Relaxed structures from a DFT study of these cases, among others:
- the reaction Y* + 3 F* + 2 CH4(g) → Y vacancy + YF(CH3)2(g) + 2 HF(g) at a top Y atom (originally bonded to 8 F) on YF3(010)
- the etch reaction YF3(s) + 2 CH4(g) → YF(CH3)2(g) + 2 HF(g) of bulk YF3 (Pnma)
- the reaction Y* + 3 F* → Y vacancy + YF3(g) at a top Y atom (originally bonded to 8 F) on YF3(010)
- the reaction Y(CH3)2* + F* → Y vacancy + YF(CH3)2(g) at a top Y atom (originally bonded to 8 F) on YF3(010)
- the reaction Y(CH3)* + F* + CH4(g) → Y(CH3)2* + HF(g) at a top Y atom (originally bonded to 8 F) on YF3(010)
- the reaction Y(CH3)* + F* + Al(CH3)3(g) → Y(CH3)2* + AlF(CH3)2(g) at a top Y atom (originally bonded to 8 F) on YF3(010)
- a top Y atom (originally bonded to 8 F) carrying 2 CH3 (the surface has 2 F fewer) on YF3(010)
- a top Y atom (originally bonded to 8 F) carrying 1 CH3 (the surface has 1 F fewer) on YF3(010)

They can include metastable forms and reference structures, such as a clean host or a free molecule. Learned potentials proposed many of the starting structures, and made any amorphous part.

A slab (2 C, 106 F, 6 H and 36 Y atoms), relaxed in r2SCAN+rVV10 with the first 36 atoms held:
150
Lattice="13.0249 0 0 4.3416 12.7437 0 0 0 30" pbc="T T F"
F 1.567 1.014 6
F 5.909 1.014 6
F 10.25 1.014 6
F 4.946 4.2 6
F 9.287 4.2 6
F 13.629 4.2 6
F 5.909 7.386 6
F 10.25 7.386 6
F 14.592 7.386 6
F 4.946 10.572 6
F 9.287 10.572 6
F 13.629 10.572 6
F 3.89 0.137 7.216
F 8.231 0.137 7.216
F 12.573 0.137 7.216
F 2.623 3.323 7.216
F 6.965 3.323 7.216
F 11.306 3.323 7.216
F 3.889 6.509 7.216
F 8.231 6.509 7.216
F 12.573 6.509 7.216
F 6.965 9.695 7.216
F 11.306 9.695 7.216
F 15.648 9.695 7.216
Y 4.694 2.387 7.258
Y 9.035 2.386 7.258
Y 13.377 2.387 7.258
Y 6.161 5.572 7.258
Y 10.502 5.572 7.258
Y 14.844 5.572 7.258
Y 4.694 8.758 7.258
Y 9.035 8.758 7.258
Y 13.377 8.758 7.258
Y 6.161 11.944 7.258
Y 10.502 11.944 7.258
Y 14.844 11.944 7.258
F 1.619 1.058 8.572
F 5.961 1.058 8.571
F 10.303 1.057 8.572
F 4.894 4.244 8.572
F 9.237 4.244 8.573
F 13.576 4.244 8.572
F 5.961 7.429 8.571
F 10.301 7.428 8.575
F 14.644 7.428 8.572
F 4.894 10.613 8.572
F 9.235 10.615 8.572
F 13.576 10.614 8.571
F 3.82 2.142 9.391
F 8.161 2.145 9.388
F 12.501 2.143 9.391
F 2.692 5.327 9.391
F 7.038 5.328 9.39
F 11.375 5.329 9.392
F 3.822 8.511 9.391
F 8.161 8.514 9.389
F 12.501 8.511 9.39
F 7.034 11.7 9.391
F 11.375 11.699 9.389
F 15.719 11.697 9.389
Y 2.462 0.833 10.685
Y 6.805 0.834 10.682
Y 11.148 0.828 10.684
F 1.793 3.047 10.685
F 6.135 3.049 10.685
F 10.476 3.048 10.694
Y 4.049 4.018 10.685
Y 8.394 4.02 10.687
Y 12.731 4.019 10.687
F 4.718 6.232 10.686
F 9.061 6.233 10.695
F 13.4 6.231 10.689
Y 2.463 7.202 10.686
Y 6.805 7.205 10.683
Y 11.145 7.202 10.691
F 6.138 9.418 10.688
F 10.479 9.417 10.69
F 14.821 9.415 10.683
Y 4.051 10.387 10.685
Y 8.393 10.391 10.687
Y 12.734 10.389 10.683
F 4.718 12.604 10.685
F 9.059 12.607 10.685
F 13.403 12.603 10.68
F 3.819 2.144 11.981
F 8.166 2.144 11.969
F 12.506 2.139 11.978
F 2.691 5.325 11.982
F 7.03 5.327 11.975
F 11.366 5.324 11.979
F 3.821 8.51 11.981
F 8.171 8.506 11.974
F 12.509 8.509 11.974
F 7.031 11.701 11.979
F 11.378 11.704 11.974
F 15.721 11.692 11.976
F 10.311 1.046 12.792
F 1.622 1.06 12.801
F 5.964 1.064 12.796
F 4.89 4.244 12.8
F 13.573 4.241 12.802
F 9.213 4.251 12.83
F 5.965 7.429 12.799
F 10.32 7.432 12.831
F 14.645 7.423 12.801
F 4.896 10.61 12.8
F 9.23 10.622 12.795
F 13.582 10.611 12.793
F 12.579 0.128 14.146
Y 4.695 2.388 14.112
Y 9.045 2.386 14.104
Y 13.369 2.381 14.11
F 6.969 3.33 14.147
F 11.29 3.315 14.141
Y 6.163 5.569 14.104
Y 10.489 5.566 14.127
Y 14.839 5.569 14.115
F 8.246 6.512 14.143
Y 4.7 8.756 14.114
Y 9.043 8.752 14.111
Y 13.377 8.755 14.104
F 11.316 9.72 14.117
Y 6.161 11.943 14.112
Y 10.504 11.948 14.105
Y 14.845 11.937 14.111
F 3.888 0.143 14.156
F 8.238 0.127 14.156
F 2.622 3.327 14.164
F 3.889 6.509 14.16
F 12.563 6.509 14.16
F 6.966 9.692 14.157
F 15.651 9.687 14.155
F 1.56 1.014 15.372
F 5.913 1.02 15.368
F 10.269 1.003 15.366
F 4.955 4.201 15.373
F 13.611 4.197 15.371
F 5.921 7.377 15.37
F 14.582 7.381 15.375
F 4.948 10.57 15.373
F 9.302 10.576 15.369
F 13.63 10.559 15.371
C 9.252 4.169 15.929
C 10.295 7.458 15.914
H 8.559 4.959 16.249
H 11.017 8.252 16.152
H 8.839 3.271 16.428
H 10.167 4.33 16.525
H 10.692 6.592 16.469
H 9.404 7.705 16.522

A molecule (2 C, 1 F, 6 H and 1 Y atoms), relaxed in r2SCAN+rVV10:
10
pbc="F F F"
Y 0.653 -0.776 -0.524
F 0.538 -1.132 -2.469
C -1.362 -1.216 0.582
H -1.274 -1.131 1.674
H -2.111 -0.47 0.285
H -1.808 -2.195 0.374
C 1.28 1.428 -0.05
H 1.638 1.561 0.98
H 2.046 1.851 -0.709
H 0.4 2.079 -0.143
